Relaxed surfaces of Ca3Ir4Ge13 (Pm-3n)

Miller indices refer to the conventional cell with roughly a = 9.1 Å. A slab's termination, or an adsorbate's site, needn't be the most stable one. Unless it was free, the lattice is the bulk crystal's, which may come from another functional.

A (100) slab (6 Ca, 26 Ge and 8 Ir atoms), relaxed in r2SCAN with the first 11 atoms held:
40
Lattice="9.0431 0 0 0 9.0431 0 0 0 24.0631" pbc="T T F"
Ge 4.522 1.856 10.749
Ge 4.522 7.187 10.749
Ca 2.261 0 12.032
Ca 6.782 0 12.032
Ge 1.856 3.239 12.032
Ge 7.187 3.239 12.032
Ge 4.522 4.522 12.032
Ge 1.856 5.804 12.032
Ge 7.187 5.804 12.032
Ge 4.522 1.856 13.314
Ge 4.522 7.187 13.314
Ge 0 0.216 7.139
Ge 1.753 7.486 7.384
Ge 7.29 7.486 7.384
Ca 4.522 6.56 7.641
Ge 3.163 0.114 8.872
Ge 5.88 0.114 8.872
Ge 0 1.397 9.434
Ge 0 7.789 9.445
Ge 3.198 4.407 9.5
Ge 5.845 4.407 9.5
Ca 0 4.525 9.671
Ir 2.299 6.736 9.776
Ir 6.744 6.736 9.776
Ir 2.256 2.193 9.905
Ir 6.787 2.193 9.905
Ge 0 1.231 14.191
Ir 2.251 6.836 14.176
Ir 6.792 6.836 14.176
Ir 2.306 2.32 14.304
Ir 6.737 2.32 14.304
Ge 0 7.715 14.365
Ca 0 4.514 14.454
Ge 3.187 4.611 14.64
Ge 5.856 4.611 14.64
Ge 3.111 8.917 15.164
Ge 5.932 8.917 15.164
Ca 4.522 2.291 16.367
Ge 1.344 1.48 16.468
Ge 7.699 1.48 16.468

A (100) slab (6 Ca, 26 Ge and 8 Ir atoms), relaxed in r2SCAN with the first 23 atoms held:
40
Lattice="9.0431 0 0 0 9.0431 0 0 0 24.0631" pbc="T T F"
Ge 1.344 1.48 6.345
Ge 7.699 1.48 6.345
Ca 4.522 2.291 6.446
Ge 3.111 8.917 7.649
Ge 5.932 8.917 7.649
Ge 3.187 4.611 8.173
Ge 5.856 4.611 8.173
Ca 0 4.514 8.359
Ge 0 7.715 8.448
Ir 2.306 2.32 8.509
Ir 6.737 2.32 8.509
Ge 0 1.231 8.622
Ir 2.251 6.836 8.637
Ir 6.792 6.836 8.637
Ge 4.522 1.856 9.499
Ge 4.522 7.187 9.499
Ca 2.261 0 10.782
Ca 6.782 0 10.782
Ge 1.856 3.239 10.782
Ge 7.187 3.239 10.782
Ge 4.522 4.522 10.782
Ge 1.856 5.804 10.782
Ge 7.187 5.804 10.782
Ge 4.522 2.103 12.074
Ge 4.522 7.163 12.094
Ir 2.248 2.208 12.918
Ir 6.796 2.208 12.918
Ir 2.293 6.728 13.046
Ir 6.75 6.728 13.046
Ca 0 4.525 13.139
Ge 0 1.387 13.366
Ge 3.186 4.418 13.391
Ge 5.857 4.418 13.391
Ge 0 7.788 13.384
Ge 3.183 0.135 13.927
Ge 5.86 0.135 13.927
Ca 4.522 6.58 15.203
Ge 1.778 7.541 15.425
Ge 7.265 7.541 15.425
Ge 0 0.243 15.677

A (100) slab with H added as an adsorbate (6 Ca, 26 Ge, 1 H and 8 Ir atoms), relaxed in r2SCAN with the first 24 atoms held:
41
Lattice="9.0431 0 0 0 9.0431 0 0 0 24.0631" pbc="T T F"
Ge 0 0.216 5.889
Ge 1.753 7.486 6.134
Ge 7.29 7.486 6.134
Ca 4.522 6.56 6.391
Ge 3.163 0.114 7.622
Ge 5.88 0.114 7.622
Ge 0 1.397 8.184
Ge 3.198 4.407 8.25
Ge 5.845 4.407 8.25
Ge 0 7.789 8.195
Ca 0 4.525 8.421
Ir 2.299 6.736 8.526
Ir 6.744 6.736 8.526
Ir 2.256 2.193 8.655
Ir 6.787 2.193 8.655
Ge 4.522 1.856 9.499
Ge 4.522 7.187 9.499
Ca 2.261 0 10.782
Ca 6.782 0 10.782
Ge 1.856 3.239 10.782
Ge 7.187 3.239 10.782
Ge 4.522 4.522 10.782
Ge 1.856 5.804 10.782
Ge 7.187 5.804 10.782
Ge 4.537 2.024 12.041
Ge 4.488 6.919 12.109
Ge 0.024 1.249 12.869
Ir 6.791 6.816 12.944
Ge 9.014 7.749 13.044
Ir 2.312 2.321 13.051
Ir 6.763 2.308 13.065
Ir 2.207 6.754 13.057
Ca 0.024 4.504 13.213
Ge 3.29 4.549 13.463
Ge 5.94 4.593 13.561
Ge 3.12 8.883 13.923
Ge 5.893 8.895 13.86
H 1.55 6.252 14.46
Ca 4.547 2.236 15.128
Ge 7.754 1.329 15.17
Ge 1.388 1.431 15.2

A (100) slab with H added as an adsorbate (6 Ca, 26 Ge, 1 H and 8 Ir atoms), relaxed in r2SCAN with the first 23 atoms held:
41
Lattice="9.0431 0 0 0 9.0431 0 0 0 24.0631" pbc="T T F"
Ge 1.344 1.48 6.345
Ge 7.699 1.48 6.345
Ca 4.522 2.291 6.446
Ge 3.111 8.917 7.649
Ge 5.932 8.917 7.649
Ge 3.187 4.611 8.173
Ge 5.856 4.611 8.173
Ca 0 4.514 8.359
Ge 0 7.715 8.448
Ir 2.306 2.32 8.509
Ir 6.737 2.32 8.509
Ge 0 1.231 8.622
Ir 2.251 6.836 8.637
Ir 6.792 6.836 8.637
Ge 4.522 1.856 9.499
Ge 4.522 7.187 9.499
Ca 2.261 0 10.782
Ca 6.782 0 10.782
Ge 1.856 3.239 10.782
Ge 7.187 3.239 10.782
Ge 4.522 4.522 10.782
Ge 1.856 5.804 10.782
Ge 7.187 5.804 10.782
Ge 4.509 2.067 12.07
Ge 4.538 7.223 12.104
Ir 6.794 2.21 12.911
Ir 2.253 2.28 13.02
Ir 6.768 6.748 13.029
Ir 2.311 6.753 13.035
Ca 0.046 4.526 13.144
Ge 9.024 1.326 13.292
Ge 3.327 4.498 13.306
Ge 0.02 7.768 13.328
Ge 5.933 4.437 13.438
Ge 3.186 0.175 13.964
Ge 5.87 0.154 13.956
H 1.54 2.858 14.365
Ca 4.533 6.612 15.208
Ge 1.768 7.541 15.413
Ge 7.279 7.546 15.427
Ge 9.037 0.243 15.641

A (100) slab with O2H added as an adsorbate (6 Ca, 26 Ge, 1 H, 8 Ir and 2 O atoms), relaxed in r2SCAN with the first 24 atoms held:
43
Lattice="9.0431 0 0 0 9.0431 0 0 0 24.0631" pbc="T T F"
Ge 0 0.216 5.889
Ge 1.753 7.486 6.134
Ge 7.29 7.486 6.134
Ca 4.522 6.56 6.391
Ge 3.163 0.114 7.622
Ge 5.88 0.114 7.622
Ge 0 1.397 8.184
Ge 3.198 4.407 8.25
Ge 5.845 4.407 8.25
Ge 0 7.789 8.195
Ca 0 4.525 8.421
Ir 2.299 6.736 8.526
Ir 6.744 6.736 8.526
Ir 2.256 2.193 8.655
Ir 6.787 2.193 8.655
Ge 4.522 1.856 9.499
Ge 4.522 7.187 9.499
Ca 2.261 0 10.782
Ca 6.782 0 10.782
Ge 1.856 3.239 10.782
Ge 7.187 3.239 10.782
Ge 4.522 4.522 10.782
Ge 1.856 5.804 10.782
Ge 7.187 5.804 10.782
Ge 4.558 2.053 12.061
Ge 4.557 6.934 12.099
Ge 0.029 1.211 12.883
Ir 2.267 6.821 12.935
Ir 2.326 2.312 13.043
Ir 6.778 2.288 13.05
Ir 6.824 6.823 12.963
Ge 0.02 7.727 13.128
Ca 0.04 4.502 13.195
Ge 3.225 4.59 13.391
Ge 5.963 4.585 13.683
Ge 3.182 8.925 13.856
Ge 5.928 8.932 13.865
Ge 1.377 1.387 15.164
Ge 7.766 1.435 15.183
Ca 4.533 2.407 15.303
O 5.81 4.205 15.704
H 4.302 5.417 15.944
O 4.535 4.576 16.37

A (100) slab with O2H added as an adsorbate (6 Ca, 26 Ge, 1 H, 8 Ir and 2 O atoms), relaxed in r2SCAN with the first 23 atoms held:
43
Lattice="9.0431 0 0 0 9.0431 0 0 0 24.0631" pbc="T T F"
Ge 1.344 1.48 6.345
Ge 7.699 1.48 6.345
Ca 4.522 2.291 6.446
Ge 3.111 8.917 7.649
Ge 5.932 8.917 7.649
Ge 3.187 4.611 8.173
Ge 5.856 4.611 8.173
Ca 0 4.514 8.359
Ge 0 7.715 8.448
Ir 2.306 2.32 8.509
Ir 6.737 2.32 8.509
Ge 0 1.231 8.622
Ir 2.251 6.836 8.637
Ir 6.792 6.836 8.637
Ge 4.522 1.856 9.499
Ge 4.522 7.187 9.499
Ca 2.261 0 10.782
Ca 6.782 0 10.782
Ge 1.856 3.239 10.782
Ge 7.187 3.239 10.782
Ge 4.522 4.522 10.782
Ge 1.856 5.804 10.782
Ge 7.187 5.804 10.782
Ge 4.499 2.129 12.071
Ge 4.544 7.101 12.099
Ir 2.234 2.218 12.932
Ir 6.77 2.228 12.923
Ir 2.301 6.727 13.024
Ir 6.765 6.713 13.108
Ge 0.041 7.831 13.086
Ge 9.008 1.34 13.234
Ca 9.026 4.516 13.174
Ge 3.18 4.415 13.438
Ge 5.838 4.418 13.451
Ge 5.781 0.147 13.83
Ge 3.152 0.136 13.925
Ca 4.471 6.57 15.31
Ge 1.652 7.497 15.326
Ge 7.357 7.637 15.269
Ge 0.052 0.323 15.678
O 6.108 7.203 16.78
O 5.934 5.722 16.952
H 5.935 5.666 17.916

A (100) slab with O2H added as an adsorbate (6 Ca, 26 Ge, 1 H, 8 Ir and 2 O atoms), relaxed in r2SCAN with the first 24 atoms held:
43
Lattice="9.0431 0 0 0 9.0431 0 0 0 24.0631" pbc="T T F"
Ge 0 0.216 5.889
Ge 1.753 7.486 6.134
Ge 7.29 7.486 6.134
Ca 4.522 6.56 6.391
Ge 3.163 0.114 7.622
Ge 5.88 0.114 7.622
Ge 0 1.397 8.184
Ge 3.198 4.407 8.25
Ge 5.845 4.407 8.25
Ge 0 7.789 8.195
Ca 0 4.525 8.421
Ir 2.299 6.736 8.526
Ir 6.744 6.736 8.526
Ir 2.256 2.193 8.655
Ir 6.787 2.193 8.655
Ge 4.522 1.856 9.499
Ge 4.522 7.187 9.499
Ca 2.261 0 10.782
Ca 6.782 0 10.782
Ge 1.856 3.239 10.782
Ge 7.187 3.239 10.782
Ge 4.522 4.522 10.782
Ge 1.856 5.804 10.782
Ge 7.187 5.804 10.782
Ge 4.498 2.009 12.052
Ge 4.521 7.134 12.117
Ir 2.237 6.814 12.936
Ir 6.808 6.837 12.934
Ge 0.003 1.195 13.033
Ir 2.281 2.313 13.062
Ir 6.739 2.266 13.055
Ca 0.016 4.587 13.16
Ge 0.005 7.723 13.204
Ge 5.828 4.636 13.425
Ge 3.147 4.604 13.472
Ge 3.182 8.945 13.739
Ge 5.906 8.996 13.734
Ge 7.968 2.554 15.17
Ge 1.29 1.645 15.305
Ca 4.497 2.236 15.256
O 6.54 1.863 16.276
O 6.666 2.053 17.741
H 7.089 1.217 17.98

A (100) slab (6 Ca, 26 Ge and 8 Ir atoms), relaxed in r2SCAN with the first 24 atoms held:
40
Lattice="9.0431 0 0 0 9.0431 0 0 0 24.0631" pbc="T T F"
Ge 0 0.216 5.889
Ge 1.753 7.486 6.134
Ge 7.29 7.486 6.134
Ca 4.522 6.56 6.391
Ge 3.163 0.114 7.622
Ge 5.88 0.114 7.622
Ge 0 1.397 8.184
Ge 3.198 4.407 8.25
Ge 5.845 4.407 8.25
Ge 0 7.789 8.195
Ca 0 4.525 8.421
Ir 2.299 6.736 8.526
Ir 6.744 6.736 8.526
Ir 2.256 2.193 8.655
Ir 6.787 2.193 8.655
Ge 4.522 1.856 9.499
Ge 4.522 7.187 9.499
Ca 2.261 0 10.782
Ca 6.782 0 10.782
Ge 1.856 3.239 10.782
Ge 7.187 3.239 10.782
Ge 4.522 4.522 10.782
Ge 1.856 5.804 10.782
Ge 7.187 5.804 10.782
Ge 4.522 2.101 12.041
Ge 4.52 6.887 12.116
Ge 0 1.24 12.922
Ir 2.234 6.816 12.952
Ir 6.807 6.817 12.95
Ir 2.297 2.335 13.072
Ir 6.748 2.332 13.07
Ge 9.042 7.733 13.109
Ca 0 4.516 13.191
Ge 3.158 4.613 13.55
Ge 5.886 4.612 13.549
Ge 3.13 8.898 13.886
Ge 5.917 8.901 13.884
Ca 4.526 2.251 15.128
Ge 1.356 1.409 15.21
Ge 7.695 1.403 15.208

A (100) slab (12 Ca, 52 Ge and 16 Ir atoms), relaxed in r2SCAN with the first 40 atoms held:
80
Lattice="9.0431 0 0 0 9.0431 0 0 0 31.824" pbc="T T F"
Ca 2.261 0 12.032
Ca 6.782 0 12.032
Ge 1.856 3.239 12.032
Ge 7.187 3.239 12.032
Ge 4.522 4.522 12.032
Ge 1.856 5.804 12.032
Ge 7.187 5.804 12.032
Ge 4.522 1.856 13.314
Ge 4.522 7.187 13.314
Ge 0 1.282 13.887
Ge 0 7.761 13.887
Ir 2.261 2.261 14.292
Ir 6.782 2.261 14.292
Ca 0 4.522 14.292
Ir 2.261 6.782 14.292
Ir 6.782 6.782 14.292
Ge 3.239 4.522 14.697
Ge 5.804 4.522 14.697
Ge 2.666 0 15.271
Ge 6.377 0 15.271
Ge 0 0 16.553
Ca 4.522 2.261 16.553
Ge 1.282 2.666 16.553
Ge 7.761 2.666 16.553
Ge 1.282 6.377 16.553
Ge 7.761 6.377 16.553
Ca 4.522 6.782 16.553
Ge 2.666 0 17.835
Ge 6.377 0 17.835
Ge 3.239 4.522 18.409
Ge 5.804 4.522 18.409
Ir 2.261 2.261 18.814
Ir 6.782 2.261 18.814
Ca 0 4.522 18.814
Ir 2.261 6.782 18.814
Ir 6.782 6.782 18.814
Ge 0 1.282 19.219
Ge 0 7.761 19.219
Ge 4.522 1.856 19.792
Ge 4.522 7.187 19.792
Ge 0 0 7.326
Ge 1.322 2.256 7.393
Ge 7.722 2.256 7.393
Ge 1.322 6.787 7.393
Ge 7.722 6.787 7.393
Ca 4.522 2.324 7.607
Ca 4.522 6.719 7.607
Ge 3.163 0 9.116
Ge 5.88 0 9.116
Ge 3.24 4.522 9.429
Ge 5.803 4.522 9.429
Ca 0 4.522 9.518
Ge 0 1.32 9.785
Ir 2.296 2.244 9.788
Ir 6.747 2.244 9.788
Ir 2.296 6.799 9.788
Ir 6.747 6.799 9.788
Ge 0 7.723 9.785
Ge 4.522 1.836 10.783
Ge 4.522 7.207 10.783
Ca 2.213 0 21.065
Ca 6.83 0 21.065
Ge 1.814 3.226 21.07
Ge 7.229 3.226 21.07
Ge 4.522 4.522 21.076
Ge 1.814 5.817 21.07
Ge 7.229 5.817 21.07
Ge 4.522 1.802 22.453
Ge 4.522 7.241 22.453
Ir 2.233 2.225 23.21
Ir 6.81 2.225 23.21
Ir 2.233 6.818 23.21
Ir 6.81 6.818 23.21
Ca 0 4.522 23.432
Ge 0 1.292 23.534
Ge 0 7.751 23.534
Ge 3.199 4.522 23.584
Ge 5.844 4.522 23.584
Ge 3.113 0 24.078
Ge 5.93 0 24.078

A (320) slab (30 Ca, 130 Ge and 40 Ir atoms), relaxed in r2SCAN with the first 66 atoms held:
200
Lattice="9.0431 0 0 0 32.6052 0 0 0 27.1394" pbc="T T F"
Ge 0 3.509 11.309
Ge 3.239 9.068 11.497
Ge 5.804 9.068 11.497
Ge 4.522 13.832 11.525
Ge 1.856 23.116 11.459
Ge 7.187 23.116 11.459
Ge 1.282 28.618 11.562
Ge 7.761 28.618 11.562
Ge 0 14.627 11.684
Ir 2.261 4.389 11.899
Ir 6.782 4.389 11.899
Ir 2.261 20.692 11.899
Ir 6.782 20.692 11.899
Ca 4.522 28.843 11.899
Ge 2.666 16.49 11.983
Ge 6.377 16.49 11.983
Ge 4.522 3.35 12.105
Ge 4.522 23.827 12.526
Ge 4.522 11.698 12.947
Ge 2.666 31.164 13.069
Ge 6.377 31.164 13.069
Ir 2.261 10.659 13.153
Ir 6.782 10.659 13.153
Ca 4.522 18.811 13.153
Ir 2.261 26.962 13.153
Ir 6.782 26.962 13.153
Ge 0 0.421 13.368
Ge 4.522 1.217 13.528
Ge 1.282 19.035 13.49
Ge 7.761 19.035 13.49
Ge 3.239 5.98 13.556
Ge 5.804 5.98 13.556
Ge 1.856 24.538 13.593
Ge 7.187 24.538 13.593
Ge 0 11.539 13.743
Ca 0 5.643 13.78
Ca 2.261 13.795 13.78
Ca 6.782 13.795 13.78
Ge 0 16.05 13.818
Ca 0 21.946 13.78
Ge 0 30.097 13.78
Ge 1.856 3.051 13.967
Ge 7.187 3.051 13.967
Ge 3.239 21.609 14.005
Ge 5.804 21.609 14.005
Ge 4.522 26.372 14.033
Ge 1.282 8.554 14.07
Ge 7.761 8.554 14.07
Ge 0 27.168 14.192
Ir 2.261 0.627 14.407
Ir 6.782 0.627 14.407
Ca 4.522 8.778 14.407
Ir 2.261 16.93 14.407
Ir 6.782 16.93 14.407
Ge 2.666 29.03 14.491
Ge 6.377 29.03 14.491
Ge 4.522 15.891 14.613
Ge 4.522 3.762 15.034
Ge 4.522 24.239 15.455
Ge 2.666 11.099 15.577
Ge 6.377 11.099 15.577
Ir 2.261 6.897 15.661
Ir 6.782 6.897 15.661
Ir 2.261 23.2 15.661
Ir 6.782 23.2 15.661
Ca 4.522 31.351 15.661
Ge 4.522 18.859 7.781
Ge 2.317 5.971 8.053
Ge 6.726 5.971 8.053
Ca 4.522 26.266 8.225
Ir 2.319 18.223 8.35
Ir 6.724 18.223 8.35
Ir 2.282 1.757 8.507
Ir 6.761 1.757 8.507
Ge 0 5.102 8.517
Ge 0 7.845 8.472
Ge 0 18.978 8.528
Ge 1.315 26.539 8.492
Ge 7.728 26.539 8.492
Ge 4.522 0.979 8.598
Ge 4.522 8.665 8.594
Ca 0 29.354 8.727
Ge 3.205 13.099 8.755
Ge 5.838 13.099 8.755
Ca 0 13.162 8.814
Ca 2.277 21.304 8.811
Ca 6.766 21.304 8.811
Ge 4.522 30.735 8.797
Ge 1.349 32.2 8.82
Ge 7.694 32.2 8.82
Ge 0 2.587 8.858
Ge 1.283 16.121 9.031
Ge 7.76 16.121 9.031
Ge 0 23.547 8.99
Ge 2.12 10.744 9.111
Ge 6.923 10.744 9.111
Ir 2.294 8.249 9.34
Ir 6.749 8.249 9.34
Ca 4.522 16.164 9.327
Ge 2.865 28.521 9.308
Ge 6.178 28.521 9.308
Ge 4.522 23.485 9.417
Ir 2.224 24.479 9.445
Ir 6.819 24.479 9.445
Ge 3.163 3.788 9.538
Ge 5.88 3.788 9.538
Ge 4.522 11.3 10.227
Ge 2.832 18.675 10.607
Ge 6.211 18.675 10.607
Ir 2.288 30.63 10.578
Ir 6.755 30.63 10.578
Ge 1.322 6.329 10.679
Ca 4.522 6.276 10.68
Ge 7.721 6.329 10.679
Ir 2.241 14.411 10.659
Ir 6.802 14.411 10.659
Ge 0 20.466 10.774
Ge 0 17.677 11.025
Ge 3.174 26.214 10.953
Ge 5.869 26.214 10.953
Ge 4.522 31.923 11.006
Ge 4.522 21.515 11.107
Ge 0 31.617 11.117
Ca 0 9.375 11.248
Ca 2.224 1.301 11.278
Ca 6.819 1.301 11.278
Ge 1.41 12.112 11.284
Ge 7.633 12.112 11.284
Ca 0 25.717 11.342
Ge 3.154 18.682 15.932
Ge 5.889 18.682 15.932
Ge 1.287 31.66 16.036
Ge 7.756 31.66 16.036
Ge 0 12.514 16.147
Ca 0 1.923 16.172
Ge 1.752 4.508 16.156
Ge 7.291 4.508 16.156
Ge 4.522 13.826 16.206
Ge 1.39 15.429 16.257
Ge 7.653 15.429 16.257
Ca 0 18.196 16.294
Ge 0 24.033 16.324
Ca 2.263 26.32 16.283
Ca 6.78 26.32 16.283
Ge 4.522 6.079 16.419
Ge 0 9.846 16.407
Ge 0 28.574 16.427
Ge 3.153 1.342 16.621
Ge 5.89 1.342 16.621
Ge 0 6.85 16.826
Ge 1.309 21.245 16.83
Ge 7.734 21.245 16.83
Ge 2.655 8.945 16.927
Ge 6.388 8.945 16.927
Ir 2.25 13.165 16.943
Ir 6.793 13.165 16.943
Ca 4.522 21.291 16.893
Ir 2.267 29.578 16.945
Ir 6.776 29.578 16.945
Ge 4.522 28.521 17.15
Ge 4.522 16.335 17.378
Ge 3.145 23.78 18.025
Ge 5.898 23.78 18.025
Ir 2.235 3.106 18.113
Ir 6.808 3.106 18.113
Ge 4.522 4.091 18.089
Ca 4.522 11.394 18.244
Ir 2.253 19.33 18.172
Ir 6.79 19.33 18.172
Ge 2.968 31.536 18.299
Ge 6.075 31.536 18.299
Ge 2.081 16.84 18.386
Ge 6.962 16.84 18.386
Ge 0 4.101 18.487
Ge 1.3 11.51 18.664
Ge 7.744 11.51 18.664
Ge 0 25 18.712
Ge 1.388 28 18.726
Ge 7.655 28 18.726
Ca 2.32 6.305 18.762
Ca 6.723 6.305 18.762
Ca 0 14.432 18.756
Ge 4.522 18.689 18.751
Ge 4.522 26.552 18.787
Ca 0 30.819 18.788
Ge 1.379 0.964 18.898
Ge 7.664 0.964 18.898
Ge 3.198 14.521 18.851
Ge 5.845 14.521 18.851
Ge 0 8.67 18.987
Ge 0 19.709 19.092
Ge 0 22.475 19.051
Ir 2.272 25.814 19.071
Ir 6.771 25.814 19.071
Ir 2.329 9.377 19.218
Ir 6.714 9.377 19.218
Ca 4.522 1.305 19.328
Ge 2.315 21.56 19.466
Ge 6.728 21.56 19.466
Ge 4.522 8.714 19.803

A (110) slab (12 Ca, 52 Ge and 16 Ir atoms), relaxed in r2SCAN with the first 34 atoms held:
80
Lattice="9.0431 0 0 0 12.7888 0 0 0 26.9022" pbc="T T F"
Ca 4.522 7.993 10.994
Ca 0 11.19 10.994
Ge 1.282 8.279 11.28
Ge 7.761 8.279 11.28
Ge 3.239 10.904 11.28
Ge 5.804 10.904 11.28
Ge 4.522 0.978 12.186
Ge 0 5.416 12.186
Ir 2.261 0 12.592
Ir 6.782 0 12.592
Ca 2.261 3.197 12.592
Ca 6.782 3.197 12.592
Ir 2.261 6.394 12.592
Ir 6.782 6.394 12.592
Ge 0 0.978 12.998
Ge 4.522 5.416 12.998
Ge 3.239 8.279 13.904
Ge 5.804 8.279 13.904
Ge 1.282 10.904 13.904
Ge 7.761 10.904 13.904
Ca 0 7.993 14.191
Ca 4.522 11.19 14.191
Ge 0 2.792 14.811
Ge 4.522 3.603 14.811
Ge 2.666 0.907 14.883
Ge 6.377 0.907 14.883
Ge 1.856 5.488 14.883
Ge 7.187 5.488 14.883
Ge 0 0 15.789
Ir 2.261 3.197 15.789
Ir 6.782 3.197 15.789
Ge 4.522 6.394 15.789
Ir 2.261 9.592 15.789
Ir 6.782 9.592 15.789
Ge 3.174 1.579 7.665
Ge 5.87 1.579 7.665
Ge 1.348 4.816 7.665
Ge 7.695 4.816 7.665
Ca 0 1.558 7.881
Ca 4.522 4.837 7.881
Ge 2.499 7.161 8.616
Ge 6.544 7.161 8.616
Ge 0 9.041 8.587
Ge 4.522 10.142 8.587
Ge 2.022 12.022 8.616
Ge 7.021 12.022 8.616
Ge 0 6.467 9.286
Ge 4.522 12.716 9.286
Ir 2.261 3.197 9.39
Ir 6.782 3.197 9.39
Ir 2.261 9.592 9.362
Ir 6.782 9.592 9.362
Ge 4.522 2.494 10.122
Ge 0 3.901 10.122
Ge 1.404 1.072 10.469
Ge 7.639 1.072 10.469
Ge 3.118 5.323 10.469
Ge 5.925 5.323 10.469
Ge 1.526 7.401 16.706
Ge 7.517 7.401 16.706
Ge 4.522 8.879 16.697
Ge 0 10.304 16.697
Ge 2.995 11.782 16.706
Ge 6.048 11.782 16.706
Ca 4.522 1.741 17.437
Ca 0 4.654 17.437
Ge 1.277 1.729 17.625
Ge 7.766 1.729 17.625
Ge 3.245 4.665 17.625
Ge 5.798 4.665 17.625
Ge 4.522 7.279 18.737
Ge 0 11.904 18.737
Ir 2.207 6.507 18.797
Ir 6.836 6.507 18.797
Ir 2.315 12.676 18.797
Ir 6.729 12.676 18.797
Ca 2.261 9.592 18.916
Ca 6.782 9.592 18.916
Ge 0 7.082 19.446
Ge 4.522 12.102 19.446

A (210) slab (18 Ca, 78 Ge and 24 Ir atoms), relaxed in r2SCAN with the first 46 atoms held:
120
Lattice="9.0431 0 0 0 20.2209 0 0 0 27.7713" pbc="T T F"
Ge 2.666 5.191 11.554
Ge 6.377 5.191 11.554
Ge 4.522 0.317 11.916
Ge 0 4.044 12.128
Ge 0 7.002 12.082
Ge 0 1.087 12.173
Ge 4.522 7.772 12.339
Ge 2.666 2.897 12.701
Ge 6.377 2.897 12.701
Ge 1.856 9.537 13.003
Ge 7.187 9.537 13.003
Ge 3.239 12.495 12.958
Ge 5.804 12.495 12.958
Ir 2.261 7.077 13.139
Ir 6.782 7.077 13.139
Ca 0 12.133 13.139
Ir 2.261 17.188 13.139
Ir 6.782 17.188 13.139
Ge 4.522 18.244 13.063
Ge 1.282 14.985 13.787
Ge 7.761 14.985 13.787
Ge 0 17.988 13.833
Ca 2.261 0 14.15
Ca 6.782 0 14.15
Ca 4.522 5.055 14.15
Ge 4.522 10.11 14.15
Ca 4.522 15.166 14.15
Ge 0 2.233 14.466
Ge 1.282 5.236 14.512
Ge 7.761 5.236 14.512
Ge 4.522 1.977 15.236
Ir 2.261 3.033 15.161
Ir 6.782 3.033 15.161
Ca 0 8.088 15.161
Ir 2.261 13.144 15.161
Ir 6.782 13.144 15.161
Ge 3.239 7.726 15.342
Ge 5.804 7.726 15.342
Ge 1.856 10.684 15.296
Ge 7.187 10.684 15.296
Ge 2.666 17.323 15.598
Ge 6.377 17.323 15.598
Ge 4.522 12.449 15.961
Ge 0 19.134 16.126
Ge 0 13.219 16.217
Ge 0 16.177 16.172
Ge 2.254 13.359 7.405
Ge 6.79 13.359 7.405
Ge 0 12.168 7.936
Ge 0 14.986 8.17
Ge 2.234 10.965 8.613
Ge 6.809 10.965 8.613
Ge 4.522 5.752 8.8
Ge 4.522 15.964 8.768
Ca 0 -0.001 9.148
Ir 2.236 15.241 9.141
Ir 6.807 15.241 9.141
Ge 3.216 20.125 9.07
Ge 5.827 20.125 9.07
Ge 2.128 17.758 9.173
Ge 6.915 17.758 9.173
Ir 2.305 5.033 9.253
Ir 6.738 5.033 9.253
Ge 0 5.732 9.558
Ge 1.268 2.88 9.736
Ge 7.775 2.88 9.736
Ca 4.522 2.892 10.018
Ca 2.26 8.031 10.048
Ca 6.783 8.031 10.048
Ca 4.522 13.018 9.971
Ge 1.315 13.186 10.236
Ge 7.728 13.186 10.236
Ge 4.522 18.162 10.33
Ge 0 9.949 10.936
Ir 2.249 0.995 11.132
Ir 6.794 0.995 11.132
Ir 2.252 11.083 11.136
Ir 6.791 11.083 11.136
Ca 0 16.177 11.117
Ge 4.522 10.064 11.227
Ge 3.141 15.5 11.465
Ge 5.902 15.5 11.465
Ge 1.436 18.854 11.463
Ge 7.607 18.854 11.463
Ge 4.522 19.973 16.521
Ge 2.845 14.993 16.692
Ge 6.198 14.993 16.692
Ge 1.419 1.387 16.874
Ge 7.624 1.387 16.874
Ge 3.218 4.419 17.003
Ge 5.825 4.419 17.003
Ca 0 4.069 17.141
Ir 2.241 9.083 17.134
Ir 6.802 9.083 17.134
Ir 2.236 19.232 17.186
Ir 6.807 19.232 17.186
Ge 4.522 10.08 17.286
Ge 0 10.066 17.596
Ge 4.522 2.091 17.993
Ca 2.244 12.154 18.143
Ca 6.799 12.154 18.143
Ge 1.315 7.08 18.201
Ge 7.728 7.08 18.201
Ca 4.522 7.205 18.155
Ca 4.522 17.32 18.282
Ge 1.272 17.322 18.545
Ge 7.771 17.322 18.545
Ge 0 14.513 18.556
Ir 2.313 15.166 18.982
Ir 6.73 15.166 18.982
Ca 0 0.063 19.159
Ge 3.202 0.11 19.232
Ge 5.841 0.11 19.232
Ge 2.143 2.518 19.211
Ge 6.9 2.518 19.211
Ir 2.284 5.005 19.18
Ir 6.759 5.005 19.18
Ge 4.522 14.399 19.386
Ge 4.522 4.858 19.986
Ge 0 5.272 19.969
